Ca2AsN3 (Cmc21)

Ca2AsN3 was built from Mg2AsN3 (Cmc21; itself a constructed crystal) by replacing Mg by Ca.

Method
We optimised the atoms and lattice with plane-wave HSE06 in VASP, keeping the symmetry. For comparison we relaxed it with r2SCAN (VASP), the machine-learned potential MACE-MPA-0 and PBEsol (GPAW).

Computing times, on virtual CPUs of a shared AMD EPYC server
Method | k-points | One run
HSE06 (VASP) | 3×3×3 | not given
PBEsol (GPAW) | 5×5×5 | 6.4 min on 2 CPUs
r2SCAN (VASP) | 5×5×5 | not given
TASK (GPAW) | 5×5×5 | 6.5 min on 4 CPUs
MACE-MPA-0 | n/a | under 1 s on 1 CPU
One run is the wall time to compute the 12-atom cell from scratch, at fixed geometry with those k-points, plus any analysis of its bands, orbitals and charges, which differs between methods. Semilocal runs correct the energies, forces and stresses of HSE06 (VASP) for a coarse k-mesh, and a single run's time leaves them out.

The HSE06 k-mesh is coarse, which can put its gap about 0.05 eV off.

Properties
Band gap (eV): HSE06 gives 3.94, r2SCAN gives 3.03, PBEsol gives 2.58
Formation energy (eV/atom): HSE06 gives −0.683, r2SCAN gives −0.816, MACE-MPA-0 gives −0.658, PBEsol gives −0.691
Volume per atom (Å³): HSE06 gives 15.09, r2SCAN gives 15.17, MACE-MPA-0 gives 15.57, PBEsol gives 15.01
Bulk modulus (GPa): MACE-MPA-0 gives 106
Harmonic-mean hole mass (m_e): r2SCAN gives 2.62

In HSE06 the gap is indirect; the valence edge is mainly N p.

Stability
At 0 K, MACE-MPA-0 finds no imaginary vibration in a supercell of 24 atoms.

Structure
The crystal is orthorhombic (Cmc21). Its primitive cell in fractional coordinates:
a, b, c = 6.413, 6.413, 5.08 Å; α, β, γ = 90°, 90°, 60.04°
N 0.6009 0.3991 0.8559
N 0.3991 0.6009 0.3559
N 0.9348 0.338 0.4468
N 0.0652 0.662 0.9468
N 0.662 0.0652 0.4468
N 0.338 0.9348 0.9468
Ca 0.9897 0.3313 0.9623
Ca 0.0103 0.6687 0.4623
Ca 0.6687 0.0103 0.9623
Ca 0.3313 0.9897 0.4623
As 0.6581 0.3419 0.5004
As 0.3419 0.6581 0.0004

Ca has 5 N at 2.37 to 2.64 Å; As has 4 N at 1.78 to 1.84 Å.